Relaxed structures: amorphous Ge44Se33S23

A learned potential made each cell by melting and quenching, and DFT then relaxed it at 0 K.

A cell of the glass, with its volume free (44 Ge, 23 S and 33 Se atoms), relaxed in r2SCAN+rVV10:
100
Lattice="13.8618 0 0 0 13.8618 0 0 0 13.8618" pbc="T T T"
Ge 2.949 0.629 0.338
Ge 0.888 4 0.504
Se 4.333 8.375 0.596
Se 9.824 3.177 0.795
Ge 5.583 5.914 0.924
Ge 12.725 7.351 0.882
Ge 8.082 1.657 1.148
Ge 6.138 12.68 1.145
S 6.905 10.55 1.333
S 6.062 2.629 1.425
Ge 2.124 8.369 1.417
Se 12.717 5.102 1.466
Se 10.491 10.994 1.699
Se 0.459 12.076 1.997
Ge 10.938 13.378 2.207
S 3.017 1.083 2.522
Se 9.004 7.829 2.81
S 12.638 8.597 2.785
Ge 5.381 9.398 2.808
S 1.929 6.662 2.878
Ge 1.933 10.399 2.879
S 8.673 0.649 3.081
Se 13.367 1.814 3.179
Ge 8.678 10.202 3.198
Ge 1.138 0.112 3.274
Ge 6.887 6.781 3.299
S 3.932 11.198 3.348
Ge 6.607 13.544 3.503
Ge 6.221 3.333 3.557
S 4.361 4.582 3.777
Se 8.152 4.584 3.857
Ge 0.396 7.787 4.038
S 11.171 12.944 4.494
Se 5.669 1.412 4.866
S 1.344 9.593 4.909
Ge 12.079 1.05 5.05
Se 6.861 11.83 5.091
Se 1.761 13.354 5.502
Se 10.806 2.925 5.646
Ge 4.729 5.444 5.806
Se 13.259 6.328 5.776
S 1.553 3.273 5.886
Se 6.383 7.103 6.062
S 2.959 6.785 6.166
Se 11.964 9.957 6.365
Ge 4.894 12.531 6.612
Ge 13.631 0.072 6.711
Ge 8.365 0.876 6.67
Ge 1.423 5.259 6.77
Ge 3.334 2.116 6.937
Ge 8.198 5.561 6.945
S 9.492 7.541 6.915
Se 4.799 10.066 7.441
Se 4.996 3.918 7.568
Ge 12.851 8.078 7.608
Ge 12.95 11.699 7.631
Se 10.463 13.757 7.895
S 1.321 11.015 8.11
Ge 10.942 2.555 8.182
Se 6.374 13.856 8.167
Se 8.493 10.988 8.354
S 8.535 2.428 8.55
Ge 6.88 8.943 8.65
Ge 10.732 7.506 8.809
Se 13.854 0.929 8.926
Ge 3.638 6.352 8.887
S 1.436 5.38 8.959
Ge 0.615 9.069 9.225
Ge 2.244 1.676 9.29
Ge 10.095 5.17 9.554
Se 7.743 6.242 9.595
Ge 4.042 10.072 9.733
Ge 9.081 0.526 9.822
Ge 10.126 9.886 9.77
Se 11.986 11.534 9.894
S 3.485 13.649 9.866
S 2.588 8.303 10.071
Ge 2.341 11.804 10.095
Ge 7.287 12.494 10.075
Se 5.868 9.432 10.985
Se 4.269 5.062 11.184
Ge 13.216 9.777 11.331
Se 10.673 1.316 11.474
Ge 6.672 5.174 11.478
Ge 1.685 2.322 11.659
S 7.347 3.03 11.747
S 10.484 5.155 11.798
Se 9.215 10.298 11.918
Se 0.241 4.126 11.995
Se 1.072 11.382 11.998
Ge 9.532 3.224 12.296
Se 3.876 2.472 12.891
Se 0.805 0.673 13.219
S 7.197 6.392 13.235
Ge 11.322 10.244 13.259
Se 7.752 13.707 13.533
Ge 3.445 4.973 13.578
S 0.708 8.01 13.585
S 10.977 7.966 13.572
Se 4.115 12.46 13.734

A cell of the glass, with its volume free (44 Ge, 23 S and 33 Se atoms), relaxed in r2SCAN+rVV10:
100
Lattice="13.8399 0 0 0 13.8399 0 0 0 13.8399" pbc="T T T"
Se 4.434 3.212 0.367
Ge 5.285 9.455 0.422
Se 9.285 13.319 0.379
Ge 9.705 5.183 0.471
S 0.049 3.565 0.61
Ge 6.272 7.081 0.592
S 7.597 10.121 0.573
Ge 10.563 8.703 0.653
S 2.821 6.607 0.836
S 12.631 7.4 0.828
Se 1.316 9.783 0.845
Se 5.64 13.724 0.839
Ge 4.64 5.375 1.259
Se 1.922 0.567 1.372
Se 11.28 10.869 1.503
S 8.353 3.584 1.697
Ge 6.013 2.065 2.219
Ge 7.695 12.677 2.209
Ge 2.524 2.808 2.27
S 11.35 1.384 2.371
Ge 12.822 3.03 2.537
Ge 0.182 8.34 2.476
Se 7.558 6.757 2.65
Se 11.828 5.172 2.952
Se 4.845 9.39 3.026
Ge 9.43 2.287 3.109
Ge 9.532 8.114 3.09
Ge 1.711 6.331 3.395
Ge 12.536 10.148 3.391
S 8.063 0.669 3.726
Se 4.463 5.488 3.715
Ge 5.27 11.79 3.754
Se 4.041 1.544 3.922
Se 0.068 12.024 3.957
S 8.717 9.974 4.12
S 0.296 2.478 4.255
Ge 5.943 7.583 4.448
Ge 0.551 4.626 5.09
Ge 10.947 4.796 5.139
Ge 10.697 10.177 5.203
S 9.643 3.027 5.251
Se 9.38 6.646 5.328
Ge 4.795 3.432 5.394
Se 2.086 7.837 5.383
S 3.42 11.899 5.476
Se 6.93 12.248 5.762
Ge 13.227 12.067 6.226
Se 10.826 12.313 6.238
Se 2.477 4.052 6.637
Se 12.555 4.918 6.81
Ge 3.959 9.78 6.771
Ge 9.939 8.476 6.918
Ge 4.914 12.774 6.896
Ge 2.66 6.422 7.207
S 0.484 13.79 7.153
Se 13.542 9.991 7.33
S 4.188 1 7.361
Se 7.698 8.819 7.618
Se 4.799 7.064 7.917
Ge 7.649 11.252 8.138
Ge 1.914 10.368 8.227
S 7.52 0.787 8.446
Se 6.051 3.966 8.589
S 11.026 7.564 8.646
Se 5.095 11.287 8.747
Ge 12.252 2.55 8.856
Se 1.034 6.619 8.907
Ge 5.552 1.72 9.021
Ge 1.27 12.702 8.989
S 9.933 3.368 9.44
Ge 4.925 5.671 10.016
Ge 1.652 8.672 10.023
S 13.152 12.36 10.134
Ge 8.778 1.472 10.169
S 13.054 4.234 10.252
Ge 9.571 7.74 10.363
Se 10.115 13.442 10.441
Ge 7.144 7.013 10.671
Ge 2.428 0.079 10.829
Ge 12.31 0.637 10.787
Se 4.649 0.946 11.066
Ge 11.105 4.4 11.221
S 6.248 9.015 11.249
Se 13.417 9.095 11.19
Se 9.916 9.963 11.291
S 1.336 1.968 11.501
S 6.805 12.26 11.51
S 3.124 8.181 11.603
S 10.852 6.543 11.824
Se 7.393 2.142 11.968
Ge 7.766 10.361 12.212
Se 2.35 12.107 12.324
Ge 2.073 6.19 12.46
Ge 13.734 11.583 12.474
Se 7.435 5.73 12.811
Ge 7.377 13.819 13.03
Se 10.578 3.212 13.117
Se 12.504 0.2 13.219
Ge 0.507 8.062 13.176
Ge 0.581 1.517 13.576

A cell of the glass, with its volume free (44 Ge, 23 S and 33 Se atoms), relaxed in r2SCAN+rVV10:
100
Lattice="13.7232 0 0 0 13.7232 0 0 0 13.7232" pbc="T T T"
Ge 8.739 6.369 0.07
Ge 6.8 9.411 0.284
S 2.322 11.23 0.298
Ge 5.124 7.526 0.777
Ge 4.757 4.056 0.926
Se 8.124 4.252 1.018
Se 2.199 4.44 1.102
Se 2.729 8.031 1.291
Se 12.457 11.319 1.253
Ge 8.514 0.103 1.398
Se 8.847 11.51 1.619
Ge 4.543 12.533 1.602
Se 8.136 7.827 1.782
Se 6.37 0.878 1.997
S 2.397 0.945 2.115
Ge 0.079 1.107 2.142
S 10.189 1.411 2.141
Ge 11.229 9.411 2.13
S 5.515 10.322 2.124
S 12.067 4.371 2.309
Se 5.282 5.91 2.74
Ge 2.825 6.085 2.74
S 13.044 7.829 2.705
Ge 13.273 12.472 3.131
Ge 11.124 6.382 3.181
Ge 7.172 11.352 3.481
Se 1.114 10.708 3.939
S 4.304 12.556 4.088
Ge 2.982 0.658 4.236
Ge 9.886 1.485 4.345
Ge 12.574 4.025 4.395
Se 1.267 3.732 4.499
S 7.795 9.251 4.468
Ge 6.218 0.346 4.582
Se 8.139 3.088 4.742
Se 4.534 2.326 4.753
Se 11.036 9.917 4.778
Ge 13.392 8.777 4.877
Ge 1.586 6.194 4.999
Ge 5.674 8.486 5.121
Ge 11.702 12.218 5.131
Se 12 1.905 5.274
Se 9.409 13.111 5.281
S 11.782 5.774 5.438
Se 1.329 0.202 5.867
Ge 2.145 11.502 6.161
Se 3.657 5.51 6.367
Ge 8.019 10.578 6.636
S 5.621 10.26 6.74
Ge 2.241 3.21 6.834
Ge 8.076 3.264 7.125
Ge 6.983 7.06 7.077
Ge 5.641 13.252 7.297
Ge 10.917 8.785 7.531
Ge 12.362 12.274 7.579
Se 0.329 10.637 7.673
S 0.264 4.232 7.784
S 8.371 5.367 7.805
S 9.944 2.292 7.894
Se 6.067 2.234 8.025
S 8.476 8.626 8.015
Ge 12.532 1.044 8.513
Ge 3.358 6.234 8.637
S 10.692 10.902 8.591
S 7.406 12.529 8.611
Se 1.455 7.688 8.806
Se 3.843 13.127 8.949
Ge 4.629 9.816 8.994
Se 5.47 7.314 9.133
Se 11.454 7.059 9.698
Ge 1.025 3.829 9.784
Ge 9.396 1.81 10.01
Se 3.36 4.274 9.992
Ge 6.887 10.696 10.058
Se 0.785 1.476 10.248
Ge 6.873 1.488 10.216
Se 11.203 0.258 10.551
Ge 13.718 7.06 10.617
Ge 9.332 11.434 10.659
Se 1.305 11.784 10.762
Ge 5.119 13.551 10.903
Se 9.951 3.72 11.312
S 13.702 4.933 11.422
Se 8.01 7.003 11.6
S 6.396 3.169 11.669
Ge 10.266 7.776 11.68
Se 3.835 8.71 11.707
S 6.017 11.832 11.936
Ge 12.695 1.907 12.029
Ge 1.949 9.956 12.162
Se 10.484 10.001 12.303
Se 3.691 0.909 12.533
Se 0.059 8.46 12.542
Ge 1.933 13.005 12.695
Ge 8.301 2.923 12.815
Ge 2.587 6.452 12.925
S 8.725 0.692 12.95
S 4.977 5.808 12.967
S 10.967 6.481 13.408
S 0.077 0.348 13.503

A cell of the glass, with its volume free (44 Ge, 23 S and 33 Se atoms), relaxed in r2SCAN+rVV10:
100
Lattice="13.832 0 0 0 13.832 0 0 0 13.832" pbc="T T T"
S 12.36 3.191 0.057
Se 3.77 7.93 0.124
Ge 1.035 8.086 0.309
Se 1.054 0.241 0.543
Ge 10.172 3.065 0.61
Ge 12.835 5.226 0.866
Se 3.543 2.795 1.112
Se 10.331 10.598 1.061
Ge 12.599 12.168 1.112
Se 4.859 13.471 1.066
Se 1.368 5.688 1.269
S 6.079 5.586 1.604
S 11.136 0.219 1.747
Ge 4.558 11.231 1.736
Ge 9.036 12.74 1.74
S 9.231 7.253 1.838
S 2.264 11.021 1.876
Ge 5.267 3.709 2.466
Se 7.017 2.006 2.564
Ge 8.912 3.394 2.744
Se 0.195 8.419 2.746
Ge 7.973 5.689 2.805
S 7.295 9.988 2.781
S 11.809 5.374 2.888
Ge 1.551 13.157 2.91
S 13.788 2.092 3.334
S 4.056 8.259 3.423
Ge 2.15 9.388 3.502
Se 13.213 11.891 3.527
Ge 8.671 8.449 3.63
Ge 5.308 10.143 3.879
Ge 12.258 3.535 4.058
S 9.214 12.811 4.14
Ge 11.558 13.795 4.171
S 10.548 9.423 4.356
Ge 3.484 1.856 4.635
Se 10.147 2.587 4.623
Se 4.449 4.101 4.653
Se 7.671 6.739 4.929
Ge 1.067 2.324 5.372
Ge 9.547 11.057 5.513
Se 2.137 10.554 5.574
S 13.386 4.104 5.944
Se 1.805 6.474 5.881
Se 6.348 13.611 6.063
Ge 5.08 10.733 6.412
Se 7.699 9.974 6.62
Se 0.208 0.522 6.732
Ge 4.576 1.167 6.835
Ge 2.551 8.467 6.825
S 7.6 3.099 6.959
S 10.795 12.075 6.98
Se 4.836 8.307 7.111
Ge 13.595 6.964 7.209
Ge 12.618 10.416 7.176
S 10.553 5.167 7.319
Ge 8.011 13.732 7.946
Ge 12.044 3.454 7.988
Se 11.147 8.537 8.014
Ge 8.782 4.363 8.336
Se 3.34 13.422 8.345
Ge 5.871 2.627 8.394
Se 2.441 3.334 8.518
Se 0.932 8.744 8.525
Ge 1.466 1.141 8.68
Ge 7.869 11.147 8.885
S 13.35 11.738 9.109
Se 7.384 6.129 9.172
Se 13.155 5.296 9.353
Ge 9.606 9.393 9.528
Ge 11.926 13.626 9.454
S 6.693 0.873 9.678
S 6.076 9.864 9.745
Ge 5.341 4.669 9.896
S 9.6 3.109 10.038
Ge 1.4 4.599 10.319
Se 0.039 1.005 10.518
Ge 4.871 13.197 10.468
Se 2.32 6.699 10.723
Ge 8.993 7.326 10.781
Ge 13.209 10.99 11.341
S 11.053 9.671 11.389
S 3.616 0.949 11.648
Ge 10.924 5.615 11.625
Ge 8.268 3.17 11.845
Se 5.989 3.376 11.924
Ge 6.634 9.89 11.888
Se 7.923 11.967 12.048
Ge 4.328 6.255 12.094
Se 11.716 13.01 12.098
S 1.335 3.419 12.222
Se 2.922 11.263 12.158
S 7.713 8.051 12.533
Ge 10.11 11.292 12.635
Se 9.172 1.37 13.099
Se 9.074 4.954 13.289
Ge 3.067 13.402 13.282
Ge 2.862 4.573 13.442
Ge 4.614 10.071 13.373
Se 12.055 7.051 13.455

A cell of the glass, with its volume free (44 Ge, 23 S and 33 Se atoms), relaxed in r2SCAN+rVV10:
100
Lattice="13.8042 0 0 0 13.8042 0 0 0 13.8042" pbc="T T T"
Ge 1.238 7.117 0.013
Ge 0.908 2.045 0.22
Se 0.08 4.498 0.228
Se 5.001 7.908 0.23
Se 9.19 8.752 0.31
Ge 6.954 3.57 0.378
Se 1.938 9.789 0.698
Ge 4.054 5.631 0.807
Ge 10.669 12.376 0.854
Se 5.917 1.45 0.977
Se 9.234 3.337 1.027
Se 12.72 7.785 1.066
Ge 7.565 13.537 1.086
Se 6.042 11.711 1.545
Ge 13.526 10.082 1.572
S 12.085 1.75 1.832
Ge 9.588 10.454 1.925
S 6.109 4.918 2.067
S 0.994 12.93 2.248
Se 2.104 2.652 2.341
Ge 3.242 9.149 2.721
Se 2.733 6.554 2.784
Ge 11.487 13.562 2.89
Se 8.849 0.093 3.11
Ge 8.496 2.592 3.202
Ge 7.533 10.876 3.22
Se 10.096 6.018 3.639
Se 7.281 8.419 3.568
Ge 3.472 11.74 3.609
Ge 1.564 0.776 3.654
S 10.855 9.791 3.685
S 13.4 4.583 3.798
Ge 13.702 11.47 3.77
Ge 12.367 2.567 3.864
Ge 5.951 3.322 3.897
Ge 9.525 8.162 4.405
S 1.728 10.037 4.394
Se 10.238 2.725 4.9
Se 3.341 13.799 4.975
Ge 1.888 5.717 5.06
Ge 11.934 5.683 5.088
Ge 5.493 7.232 5.217
Se 13.649 1.165 5.272
S 4.756 10.659 5.388
Se 6.926 5.18 5.472
Se 13.21 7.628 5.537
Ge 6.729 11.646 5.459
Se 3.143 3.784 5.85
S 6.78 0.026 6.045
S 9.572 8.139 6.64
Se 10.468 13.404 7.008
S 11.707 4.624 7.076
Ge 11.703 8.527 7.133
Se 12.774 10.618 7.137
S 7.8 10.854 7.243
S 2.705 7.052 7.256
Ge 3.012 11.051 7.523
Se 6.304 7.847 7.562
Ge 8.225 13.019 7.574
Se 8.718 2.692 7.751
Ge 3.803 5.049 7.81
Ge 6.388 5.308 7.976
Ge 9.31 5.054 8.131
Ge 4.071 8.68 8.123
S 1.575 0.007 8.242
Ge 13.468 5.699 8.384
Ge 11.289 11.81 8.577
Ge 3.785 0.629 8.717
S 4.665 12.111 8.852
S 11.781 7.407 9.107
S 2.744 3.989 9.499
S 1.432 10.421 9.485
S 10.128 10.29 9.694
Ge 8.159 1.946 9.903
Ge 0.861 12.601 9.934
Se 7.849 13.399 9.858
Se 12.839 3.831 10.107
Se 12.383 13.054 10.273
Se 5.983 2.704 10.401
Ge 10.394 4.351 10.42
Se 3.763 7.736 10.429
Ge 12.241 9.363 10.531
Ge 4.664 11.218 11.028
Se 6.757 10.026 11.24
Ge 3.439 0.579 11.275
Se 7.331 6.274 11.254
S 9.638 2.488 11.464
S 0.364 7.11 11.508
Ge 2.552 9.827 11.492
Ge 3.2 4.809 11.676
Ge 5.775 7.971 11.792
S 1.657 13.07 11.939
Ge 5.864 4.47 12.019
Ge 12.99 5.303 12.017
S 10.8 5.711 12.229
Se 5.171 13.109 12.36
Se 3.175 2.482 12.77
Ge 11.324 8.79 12.994
S 9.02 13.091 13.243
Se 12.362 11.163 13.391

A cell of the glass, with its volume free (44 Ge, 23 S and 33 Se atoms), relaxed in r2SCAN+rVV10:
100
Lattice="13.8308 0 0 0 13.8308 0 0 0 13.8308" pbc="T T T"
Ge 0.34 0.786 0.085
Ge 0.139 10.258 0.272
Se 5.743 11.66 0.304
Se 12.104 13.383 0.332
Se 3.959 6.506 0.647
S 0.211 5.481 0.658
S 6.237 3.337 0.871
Se 12.442 8.716 1.363
Se 1.647 11.629 1.529
Ge 9.066 5.602 1.622
S 6.367 8.351 1.738
Ge 4.396 10.063 1.787
Se 11.098 4.435 1.949
Ge 2.047 5.896 1.871
S 0.334 1.715 2.137
Ge 10.028 2.164 2.16
S 7.688 0.233 2.358
S 8.877 10.944 2.429
Ge 6.878 11.993 2.355
Ge 6.793 4.943 2.562
S 9.813 7.527 2.574
Ge 8.125 8.923 2.935
Ge 13.117 13.583 2.888
Se 1.833 8.007 3.197
Se 4.432 1.655 3.532
Ge 13.253 8.416 3.539
Se 2.161 4.434 3.705
Se 8.186 3.234 3.785
Se 5.234 11.357 3.852
Ge 6.713 1.335 4.026
Se 11.118 0.977 4.177
Se 13.146 10.555 4.478
Se 12.404 6.652 4.913
Se 1.96 13.147 4.896
Ge 12.487 2.813 5.133
Ge 5.472 4.818 5.144
Ge 2.259 6.42 5.091
Se 4.516 7.197 5.218
S 7.663 8.785 5.157
Ge 3.509 0.942 5.618
Ge 8.99 6.689 5.714
Ge 7.942 11.086 5.943
S 7.225 0.642 6.055
Se 10.49 3.913 6.313
Se 2.183 2.832 6.433
Ge 0.251 6.732 6.664
Ge 12.365 10.269 6.739
Se 7.097 5.48 6.935
Ge 1.392 12.333 7.07
Ge 4.214 4.031 7.238
Ge 5.302 0.619 7.308
Se 2.384 10.134 7.289
S 6.103 10.742 7.328
S 13.028 12.336 7.371
Se 12.851 1.657 7.635
Ge 9.941 10.109 7.599
Ge 5.352 7.215 7.767
Ge 0.375 8.96 7.799
Se 10.07 7.601 7.875
Ge 11.91 3.78 8.153
S 13.584 5.346 8.364
S 3.586 5.799 8.46
S 2.307 13.675 8.571
Ge 1.332 1.976 8.722
Ge 6.045 12.516 8.67
Se 5.17 2.464 8.793
S 8.21 13.256 8.916
S 11.021 10.987 9.438
Ge 8.145 7.232 9.51
S 8.498 4.216 9.777
S 0.178 8.796 10.053
Se 7.698 9.598 10.075
Ge 10.579 3.59 10.297
Ge 4.672 9.585 10.334
Se 4.931 12.077 10.668
Ge 8.503 0.018 11.037
Ge 2.015 9.921 11.002
Ge 9.648 10.414 11.069
Se 5.381 4.846 11.309
Se 10.499 1.387 11.382
S 1.709 5.617 11.357
Ge 9.822 7.008 11.432
Se 0.98 12.206 11.531
Se 11.472 5.258 11.787
Ge 7.639 4.258 11.892
Se 6.652 1.011 12.067
Se 13.51 2.478 12.191
Ge 0.082 7.115 12.216
S 10.712 8.882 12.344
S 9.073 12.133 12.408
S 4.937 8.783 12.472
Ge 12.562 11.539 12.468
Ge 1.175 4.129 12.869
S 1.659 8.826 13.081
Se 8.189 6.391 13.154
Ge 6.964 9.479 13.324
Ge 2.383 13.116 13.443
Ge 8.178 2.395 13.466
Ge 4.643 4.453 13.502
Se 2.943 2.876 13.826
